Relaxed structures from a DFT study of these cases:
- Cr on Mo's site in MoSi2 (I4/mmm)
- Cr on Si's site in MoSi2 (I4/mmm)

They can include metastable forms and reference structures, such as a clean host or a free molecule. Learned potentials proposed many of the starting structures, and made any amorphous part.

A periodic cell (CrMo74Si150), relaxed in r2SCAN:
225
Lattice="-16.0086 0 0 0 16.0086 0 -8.0043 8.0043 -11.7282" pbc="T T T"
Si -22.442 9.575 -10.459
Si -9.575 9.575 -10.459
Si -22.442 22.442 -10.459
Si -9.575 22.442 -10.459
Si -19.213 9.606 -10.44
Si -16.009 9.605 -10.44
Si -12.804 9.606 -10.44
Si -22.411 12.804 -10.44
Si -19.214 12.804 -10.441
Si -16.009 12.807 -10.44
Si -12.804 12.804 -10.441
Si -9.606 12.804 -10.44
Si -22.412 16.009 -10.44
Si -19.211 16.009 -10.44
Si -16.009 16.009 -10.44
Si -12.807 16.009 -10.44
Si -9.605 16.009 -10.44
Si -22.411 19.213 -10.44
Si -19.214 19.214 -10.441
Si -16.009 19.211 -10.44
Si -12.804 19.214 -10.441
Si -9.606 19.213 -10.44
Si -19.213 22.411 -10.44
Si -16.009 22.412 -10.44
Si -12.804 22.411 -10.44
Si -20.811 8.004 -9.111
Si -17.61 8.004 -9.107
Si -14.407 8.004 -9.107
Si -11.206 8.004 -9.111
Si -8.004 8.004 -9.138
Si -20.818 11.199 -9.112
Si -17.61 11.206 -9.107
Si -14.407 11.206 -9.107
Si -11.199 11.199 -9.112
Si -8.004 11.206 -9.111
Si -20.811 14.407 -9.107
Si -17.61 14.407 -9.107
Si -14.407 14.407 -9.107
Si -11.206 14.407 -9.107
Si -8.004 14.407 -9.107
Si -20.811 17.61 -9.107
Si -17.61 17.61 -9.107
Si -14.407 17.61 -9.107
Si -11.206 17.61 -9.107
Si -8.004 17.61 -9.107
Si -20.818 20.818 -9.112
Si -17.61 20.811 -9.107
Si -14.407 20.811 -9.107
Si -11.199 20.818 -9.112
Si -8.004 20.811 -9.111
Mo -19.212 6.404 -7.819
Mo -16.009 6.403 -7.819
Mo -12.805 6.404 -7.819
Mo -9.601 6.408 -7.827
Mo -6.408 6.408 -7.827
Mo -19.212 9.605 -7.819
Mo -16.009 9.605 -7.819
Mo -12.805 9.605 -7.819
Mo -9.601 9.601 -7.827
Mo -6.408 9.601 -7.827
Mo -19.211 12.806 -7.819
Mo -16.009 12.807 -7.818
Mo -12.806 12.806 -7.819
Mo -9.605 12.805 -7.819
Mo -6.404 12.805 -7.819
Mo -19.21 16.009 -7.818
Mo -16.009 16.009 -7.817
Mo -12.807 16.009 -7.818
Mo -9.605 16.009 -7.819
Mo -6.403 16.009 -7.819
Mo -19.211 19.211 -7.819
Mo -16.009 19.21 -7.818
Mo -12.806 19.211 -7.819
Mo -9.605 19.212 -7.819
Mo -6.404 19.212 -7.819
Si -17.61 4.802 -6.531
Si -14.407 4.802 -6.531
Si -11.205 4.804 -6.533
Si -8.004 4.804 -6.533
Si -4.804 4.804 -6.533
Si -17.61 8.004 -6.531
Si -14.407 8.004 -6.531
Si -11.204 8.004 -6.533
Si -8.004 8.004 -6.537
Si -4.804 8.004 -6.533
Si -17.61 11.206 -6.531
Si -14.407 11.206 -6.531
Si -11.205 11.205 -6.533
Si -8.004 11.204 -6.533
Si -4.804 11.205 -6.533
Si -17.609 14.408 -6.529
Si -14.408 14.408 -6.529
Si -11.206 14.407 -6.531
Si -8.004 14.407 -6.531
Si -4.802 14.407 -6.531
Si -17.609 17.609 -6.529
Si -14.408 17.609 -6.529
Si -11.206 17.61 -6.531
Si -8.004 17.61 -6.531
Si -4.802 17.61 -6.531
Si -19.211 6.403 -5.198
Si -16.009 6.403 -5.197
Si -12.806 6.403 -5.198
Si -9.605 6.404 -5.199
Si -6.404 6.404 -5.199
Si -19.211 9.606 -5.198
Si -16.009 9.606 -5.197
Si -12.806 9.606 -5.198
Si -9.605 9.605 -5.199
Si -6.404 9.605 -5.199
Si -19.209 12.808 -5.195
Si -16.009 12.809 -5.195
Si -12.808 12.808 -5.195
Si -9.606 12.806 -5.198
Si -6.403 12.806 -5.198
Si -19.209 16.009 -5.195
Si -16.009 16.009 -5.191
Si -12.809 16.009 -5.195
Si -9.606 16.009 -5.197
Si -6.403 16.009 -5.197
Si -19.209 19.209 -5.195
Si -16.009 19.209 -5.195
Si -12.808 19.209 -5.195
Si -9.606 19.211 -5.198
Si -6.403 19.211 -5.198
Mo -17.609 4.801 -3.909
Mo -14.408 4.801 -3.909
Mo -11.207 4.802 -3.909
Mo -8.004 4.803 -3.91
Mo -4.802 4.802 -3.909
Mo -17.609 8.004 -3.909
Mo -14.408 8.004 -3.909
Mo -11.206 8.004 -3.91
Mo -8.004 8.004 -3.911
Mo -4.803 8.004 -3.91
Mo -17.609 11.207 -3.909
Mo -14.408 11.207 -3.909
Mo -11.207 11.207 -3.909
Mo -8.004 11.206 -3.91
Mo -4.802 11.207 -3.909
Mo -17.605 14.412 -3.901
Mo -14.412 14.412 -3.901
Mo -11.207 14.408 -3.909
Mo -8.004 14.408 -3.909
Mo -4.801 14.408 -3.909
Mo -17.605 17.605 -3.901
Mo -14.412 17.605 -3.901
Mo -11.207 17.609 -3.909
Mo -8.004 17.609 -3.909
Mo -4.801 17.609 -3.909
Si -16.009 3.202 -2.618
Si -12.814 3.194 -2.617
Si -9.606 3.202 -2.621
Si -6.403 3.202 -2.621
Si -3.194 3.194 -2.617
Si -16.009 6.403 -2.621
Si -12.807 6.403 -2.621
Si -9.606 6.403 -2.622
Si -6.403 6.403 -2.622
Si -3.202 6.403 -2.621
Si -16.009 9.606 -2.621
Si -12.807 9.606 -2.621
Si -9.606 9.606 -2.622
Si -6.403 9.606 -2.622
Si -3.202 9.606 -2.621
Si -16.009 12.807 -2.618
Si -12.814 12.814 -2.617
Si -9.606 12.807 -2.621
Si -6.403 12.807 -2.621
Si -3.194 12.814 -2.617
Si -16.009 16.009 -2.591
Si -12.807 16.009 -2.618
Si -9.606 16.009 -2.621
Si -6.403 16.009 -2.621
Si -3.202 16.009 -2.618
Si -14.438 1.571 -1.27
Si -11.209 1.602 -1.288
Si -8.004 1.601 -1.288
Si -4.8 1.602 -1.288
Si -1.571 1.571 -1.27
Si -14.407 4.8 -1.288
Si -11.209 4.799 -1.287
Si -8.004 4.802 -1.288
Si -4.799 4.799 -1.287
Si -1.602 4.8 -1.288
Si -14.408 8.004 -1.288
Si -11.206 8.004 -1.288
Si -8.004 8.004 -1.288
Si -4.802 8.004 -1.288
Si -1.601 8.004 -1.288
Si -14.407 11.209 -1.288
Si -11.209 11.209 -1.287
Si -8.004 11.206 -1.288
Si -4.799 11.209 -1.287
Si -1.602 11.209 -1.288
Si -14.438 14.438 -1.27
Si -11.209 14.407 -1.288
Si -8.004 14.408 -1.288
Si -4.8 14.407 -1.288
Si -1.571 14.438 -1.27
Mo -12.815 0 0
Mo -9.608 0 0
Mo -6.401 0 0
Mo -3.194 0 0
Cr 0 0 0
Mo -12.812 3.197 0
Mo -9.606 3.201 0
Mo -6.403 3.201 0
Mo -3.197 3.197 0
Mo 0 3.194 0
Mo -12.808 6.403 0
Mo -9.606 6.403 0
Mo -6.403 6.403 0
Mo -3.201 6.403 0
Mo 0 6.401 0
Mo -12.808 9.606 0
Mo -9.606 9.606 0
Mo -6.403 9.606 0
Mo -3.201 9.606 0
Mo 0 9.608 0
Mo -12.812 12.812 0
Mo -9.606 12.808 0
Mo -6.403 12.808 0
Mo -3.197 12.812 0
Mo 0 12.815 0

A periodic cell (CrMo75Si149, net moment 3.2 μB), relaxed in r2SCAN:
225
Lattice="-16.0086 0 0 0 16.0086 0 -8.0043 8.0043 -11.7282" pbc="T T T"
Mo -23.985 8.032 -11.695
Mo -20.808 8.005 -11.726
Mo -14.41 8.005 -11.726
Mo -11.234 8.032 -11.695
Mo -11.207 11.209 -11.726
Mo -8.003 11.209 -11.726
Mo -11.207 17.607 -11.726
Mo -8.003 17.607 -11.726
Mo -23.985 20.784 -11.695
Mo -20.808 20.81 -11.726
Mo -14.41 20.81 -11.726
Mo -11.234 20.784 -11.695
Si -9.605 22.412 -10.488
Si -22.408 9.61 -10.435
Si -19.212 9.603 -10.44
Si -16.007 9.603 -10.44
Si -12.811 9.61 -10.435
Si -9.605 9.608 -10.43
Si -22.414 12.805 -10.44
Si -19.211 12.806 -10.442
Si -16.008 12.806 -10.442
Si -12.805 12.805 -10.44
Si -9.605 12.805 -10.439
Si -22.414 16.01 -10.44
Si -19.211 16.009 -10.442
Si -16.008 16.009 -10.442
Si -12.805 16.01 -10.44
Si -9.605 16.01 -10.439
Si -22.408 19.206 -10.435
Si -19.212 19.212 -10.44
Si -16.007 19.212 -10.44
Si -12.811 19.206 -10.435
Si -9.605 19.208 -10.43
Si -22.41 22.412 -10.43
Si -19.212 22.412 -10.439
Si -16.007 22.412 -10.439
Si -12.809 22.412 -10.43
Si -20.812 8.004 -9.105
Si -17.609 8.004 -9.107
Si -14.407 8.004 -9.105
Si -11.204 8.003 -9.102
Si -8.006 8.003 -9.102
Si -20.811 11.206 -9.108
Si -17.609 11.204 -9.11
Si -14.408 11.206 -9.108
Si -11.205 11.205 -9.105
Si -8.005 11.205 -9.105
Si -20.813 14.408 -9.11
Si -17.609 14.408 -9.111
Si -14.406 14.408 -9.11
Si -11.205 14.408 -9.107
Si -8.005 14.408 -9.107
Si -20.811 17.609 -9.108
Si -17.609 17.611 -9.11
Si -14.408 17.609 -9.108
Si -11.205 17.61 -9.105
Si -8.005 17.61 -9.105
Si -20.812 20.812 -9.105
Si -17.609 20.812 -9.107
Si -14.407 20.812 -9.105
Si -11.204 20.813 -9.102
Si -8.006 20.813 -9.102
Mo -19.21 6.403 -7.817
Mo -16.009 6.403 -7.817
Mo -12.808 6.403 -7.81
Mo -9.605 6.403 -7.823
Mo -6.402 6.403 -7.81
Mo -19.21 9.604 -7.82
Mo -16.009 9.604 -7.82
Mo -12.809 9.607 -7.813
Mo -9.605 9.607 -7.81
Mo -6.401 9.607 -7.813
Mo -19.214 12.804 -7.829
Mo -16.005 12.804 -7.829
Mo -12.806 12.807 -7.82
Mo -9.605 12.807 -7.817
Mo -6.405 12.807 -7.82
Mo -19.214 16.012 -7.829
Mo -16.005 16.012 -7.829
Mo -12.806 16.008 -7.82
Mo -9.605 16.008 -7.817
Mo -6.405 16.008 -7.82
Mo -19.21 19.212 -7.82
Mo -16.009 19.212 -7.82
Mo -12.809 19.208 -7.813
Mo -9.605 19.209 -7.81
Mo -6.401 19.208 -7.813
Si -17.609 4.802 -6.53
Si -14.409 4.802 -6.528
Si -11.207 4.802 -6.527
Si -8.004 4.802 -6.527
Si -4.802 4.802 -6.528
Si -17.609 8.005 -6.53
Si -14.409 8.005 -6.528
Si -11.207 8.005 -6.527
Si -8.004 8.005 -6.527
Si -4.802 8.005 -6.528
Si -17.609 11.205 -6.534
Si -14.408 11.206 -6.532
Si -11.207 11.207 -6.528
Si -8.004 11.207 -6.528
Si -4.802 11.206 -6.532
Si -17.609 14.408 -6.544
Si -14.407 14.408 -6.534
Si -11.206 14.408 -6.53
Si -8.004 14.408 -6.53
Si -4.803 14.408 -6.534
Si -17.609 17.61 -6.534
Si -14.408 17.609 -6.532
Si -11.207 17.609 -6.528
Si -8.004 17.609 -6.528
Si -4.802 17.609 -6.532
Si -19.209 6.403 -5.196
Si -16.009 6.403 -5.196
Si -12.809 6.403 -5.195
Si -9.605 6.403 -5.198
Si -6.402 6.403 -5.195
Si -19.21 9.604 -5.198
Si -16.009 9.604 -5.198
Si -12.809 9.607 -5.196
Si -9.605 9.607 -5.195
Si -6.401 9.607 -5.196
Si -19.212 12.805 -5.21
Si -16.007 12.805 -5.21
Si -12.806 12.808 -5.198
Si -9.605 12.808 -5.196
Si -6.405 12.808 -5.198
Si -19.212 16.01 -5.21
Si -16.007 16.01 -5.21
Si -12.806 16.008 -5.198
Si -9.605 16.008 -5.196
Si -6.405 16.008 -5.198
Si -19.21 19.211 -5.198
Si -16.009 19.211 -5.198
Si -12.809 19.208 -5.196
Si -9.605 19.209 -5.195
Si -6.401 19.208 -5.196
Mo -17.609 14.408 -3.986
Mo -17.609 4.805 -3.908
Mo -14.408 4.802 -3.908
Mo -11.206 4.802 -3.908
Mo -8.004 4.802 -3.908
Mo -4.802 4.802 -3.908
Mo -17.609 8.001 -3.908
Mo -14.408 8.005 -3.908
Mo -11.206 8.004 -3.908
Mo -8.004 8.004 -3.908
Mo -4.802 8.005 -3.908
Mo -17.609 11.191 -3.921
Mo -14.41 11.209 -3.91
Mo -11.206 11.207 -3.908
Mo -8.004 11.207 -3.908
Mo -4.8 11.209 -3.91
Mo -14.393 14.408 -3.921
Mo -11.203 14.408 -3.908
Mo -8.007 14.408 -3.908
Mo -4.818 14.408 -3.921
Mo -17.609 17.624 -3.921
Mo -14.41 17.607 -3.91
Mo -11.206 17.609 -3.908
Mo -8.004 17.609 -3.908
Mo -4.8 17.607 -3.91
Si -16.014 3.197 -2.618
Si -12.809 3.2 -2.62
Si -9.605 3.2 -2.62
Si -6.402 3.2 -2.62
Si -3.196 3.197 -2.618
Si -16.01 6.403 -2.619
Si -12.808 6.403 -2.62
Si -9.605 6.403 -2.621
Si -6.402 6.403 -2.62
Si -3.2 6.403 -2.619
Si -16.014 9.61 -2.618
Si -12.809 9.607 -2.62
Si -9.605 9.607 -2.62
Si -6.402 9.607 -2.62
Si -3.196 9.61 -2.618
Si -16.025 12.824 -2.627
Si -12.812 12.813 -2.618
Si -9.605 12.808 -2.619
Si -6.398 12.813 -2.618
Si -3.185 12.824 -2.627
Si -16.025 15.992 -2.627
Si -12.812 16.003 -2.618
Si -9.605 16.007 -2.619
Si -6.398 16.003 -2.618
Si -3.185 15.992 -2.627
Cr -1.601 14.408 -1.361
Si -14.41 1.598 -1.29
Si -11.208 1.599 -1.288
Si -8.002 1.599 -1.288
Si -4.8 1.598 -1.29
Si -1.601 1.564 -1.284
Si -14.41 4.8 -1.288
Si -11.207 4.802 -1.289
Si -8.004 4.802 -1.289
Si -4.8 4.8 -1.288
Si -1.601 4.799 -1.288
Si -14.41 8.006 -1.288
Si -11.207 8.005 -1.289
Si -8.004 8.005 -1.289
Si -4.8 8.006 -1.288
Si -1.601 8.008 -1.288
Si -14.41 11.208 -1.29
Si -11.208 11.208 -1.288
Si -8.002 11.208 -1.288
Si -4.8 11.208 -1.29
Si -1.601 11.243 -1.284
Si -14.444 14.408 -1.284
Si -11.209 14.408 -1.288
Si -8.001 14.408 -1.288
Si -4.766 14.408 -1.284
Mo -9.605 -0.001 0.001
Mo -12.806 3.203 0
Mo -9.605 3.201 -0.001
Mo -6.404 3.203 0
Mo -12.808 6.403 -0.001
Mo -9.605 6.403 -0.003
Mo -6.402 6.403 -0.001
Mo -3.201 6.403 0.001
Mo -0.001 6.403 0.001
Mo -12.806 9.604 0
Mo -9.605 9.606 -0.001
Mo -6.404 9.604 0
Mo -9.605 12.807 0.001
